Relaxed surfaces of Sm2Mn3MoSi4 (P-4m2)

Miller indices refer to the conventional cell with roughly a = 4.0 Å, c = 10.6 Å. A slab's termination, or an adsorbate's site, needn't be the most stable one. Unless it was free, the lattice is the bulk crystal's, which may come from another functional.

A (001) slab (6 Mn, 2 Mo, 8 Si and 4 Sm atoms, net moment 5.5 μB), relaxed in r2SCAN with the first 6 atoms held:
20
Lattice="4.059 0 0 0 8.1179 0 0 0 26.117" pbc="T T F"
Si 0 2.029 11.783
Si 0 6.088 11.783
Sm 2.029 0 12.976
Sm 2.029 4.059 12.976
Si 0 2.029 14.228
Si 0 6.088 14.228
Sm 0 2.029 7.954
Si 2.029 0.074 8.866
Si 2.029 3.985 8.866
Mn 2.029 6.088 10.218
Mn 0 4.065 10.346
Mn 0 8.111 10.346
Mn 2.029 2.029 10.403
Mn 2.029 6.088 15.621
Mo 0 0.034 15.707
Mn 2.029 2.029 15.711
Mo 0 4.025 15.707
Si 2.029 4.123 17.157
Si 2.029 8.054 17.157
Sm 0 6.088 18.112

A (001) slab (3 Mn, 1 Mo, 4 Si and 2 Sm atoms, net moment 1.6 μB), relaxed in r2SCAN with the first 5 atoms held:
10
Lattice="4.059 0 0 0 4.059 0 0 0 24.924" pbc="T T F"
Si 2.029 0 10.59
Sm 0 2.029 11.783
Si 2.029 0 13.035
Mo 0 0 14.488
Mn 2.029 2.029 14.488
Si 0 2.029 7.988
Mn 0 0 9.228
Mn 2.029 2.029 9.201
Si 0 2.029 16.039
Sm 2.029 0 16.941

A (103) slab (12 Mn, 4 Mo, 16 Si and 8 Sm atoms, net moment 8.5 μB), relaxed in r2SCAN with the first 20 atoms held:
40
Lattice="4.059 0 0 0 16.1817 0 0 0 24.8161" pbc="T T F"
Mo 0 0.455 10.403
Mn 2.029 8.546 10.403
Si 0 14.152 10.646
Si 2.029 6.077 10.664
Sm 2.029 11.8 11.04
Sm 0 3.764 11.103
Si 2.029 1.412 11.497
Si 0 9.487 11.479
Mn 0 7.019 11.74
Mn 2.029 15.109 11.74
Mn 2.029 5.491 13.076
Mo 0 13.582 13.076
Si 2.029 3.022 13.337
Si 0 11.098 13.319
Sm 2.029 8.746 13.713
Sm 0 0.71 13.776
Si 0 6.433 14.152
Si 2.029 14.539 14.17
Mn 0 3.964 14.413
Mn 2.029 12.055 14.413
Mo 0 3.432 7.835
Mn 2.029 11.434 7.841
Si 0 0.979 7.994
Si 2.029 8.982 7.961
Sm 2.029 14.879 8.449
Sm 0 6.803 8.465
Si 0 12.609 8.7
Si 2.029 4.497 8.787
Mn 0 10.054 9.023
Mn 2.029 2.018 9.073
Mn 2.029 2.463 15.813
Mo 0 10.575 15.775
Si 0 8.026 16.063
Si 2.029 16.084 16.1
Sm 2.029 5.693 16.312
Sm 0 13.843 16.395
Mn 0 1.06 16.939
Si 0 3.52 16.851
Mn 2.029 9.161 16.859
Si 2.029 11.628 16.852

A (104) slab (15 Mn, 5 Mo, 20 Si and 10 Sm atoms, net moment 10.8 μB), relaxed in r2SCAN with the first 17 atoms held:
50
Lattice="4.059 0 0 0 19.421 0 0 0 26.7793" pbc="T T F"
Sm 0 2.712 11.207
Si 2.029 0.328 11.273
Si 0 13.064 12.185
Mn 0 5.848 12.286
Sm 2.029 10.68 12.251
Mo 0 15.558 12.286
Si 0 8.329 12.367
Si 2.029 1.67 13.318
Mn 2.029 4.151 13.399
Mn 2.029 13.862 13.399
Sm 0 18.74 13.434
Si 2.029 16.356 13.501
Si 0 9.671 14.412
Mn 0 2.455 14.513
Sm 2.029 7.287 14.478
Mo 0 12.165 14.513
Si 0 4.936 14.595
Mo 0 2.855 7.927
Si 0 0.448 8.032
Si 2.029 8.322 8.827
Mn 2.029 1.336 9.047
Si 2.029 3.825 8.992
Sm 0 6.111 9.027
Mn 2.029 10.759 9.031
Si 0 16.316 9.876
Mn 0 9.23 10.02
Si 0 11.79 10.054
Sm 2.029 14.065 10.051
Mo 0 18.78 10.177
Si 2.029 5.076 11.088
Mn 2.029 17.188 11.146
Mn 2.029 7.563 11.188
Si 2.029 17.709 15.541
Mn 2.029 0.796 15.641
Mn 2.029 10.512 15.567
Sm 0 15.364 15.623
Si 2.029 13.004 15.745
Sm 2.029 3.937 16.602
Si 0 6.249 16.705
Mn 0 18.504 16.689
Mo 0 8.814 16.757
Si 0 1.619 16.911
Mn 2.029 7.265 17.646
Sm 0 11.977 17.81
Si 2.029 9.718 17.93
Si 2.029 14.239 17.857
Mn 2.029 16.785 17.903
Sm 2.029 0.364 18.752
Mn 0 15.256 18.824
Si 0 17.707 19.072

A (102) slab (12 Mn, 4 Mo, 16 Si and 8 Sm atoms, net moment 8.1 μB), relaxed in r2SCAN with the first 14 atoms held:
40
Lattice="4.059 0 0 0 13.3967 0 0 0 28.3755" pbc="T T F"
Mo 0 1.779 12.573
Sm 0 5.161 12.598
Mn 0 8.478 12.573
Si 0 12.79 13.307
Si 2.029 2.935 13.454
Mn 2.029 0.549 14.188
Mn 2.029 7.248 14.188
Sm 2.029 10.564 14.163
Si 2.029 4.881 14.936
Si 0 8.385 15.054
Sm 0 2.702 15.827
Mn 0 6.018 15.802
Mo 0 12.716 15.802
Si 0 10.331 16.536
Mn 2.029 12.092 7.89
Si 2.029 9.67 8.5
Si 0 13.342 8.571
Mn 0 10.898 9.324
Sm 0 7.63 9.399
Mo 0 4.197 9.46
Si 0 1.797 10.064
Si 2.029 5.414 10.183
Sm 2.029 13.012 10.935
Mn 2.029 3.036 10.959
Mn 2.029 9.705 10.978
Si 2.029 7.332 11.697
Si 0 10.838 11.839
Si 2.029 0.517 16.694
Mn 2.029 11.513 17.343
Mn 2.029 4.795 17.427
Sm 2.029 8.132 17.367
Si 0 5.988 18.242
Si 2.029 2.411 18.296
Mn 0 3.63 18.869
Sm 0 0.235 18.991
Mo 0 10.301 19.034
Si 0 7.857 19.843
Si 2.029 11.545 19.837
Sm 2.029 5.667 20.375
Mn 2.029 9.137 20.378
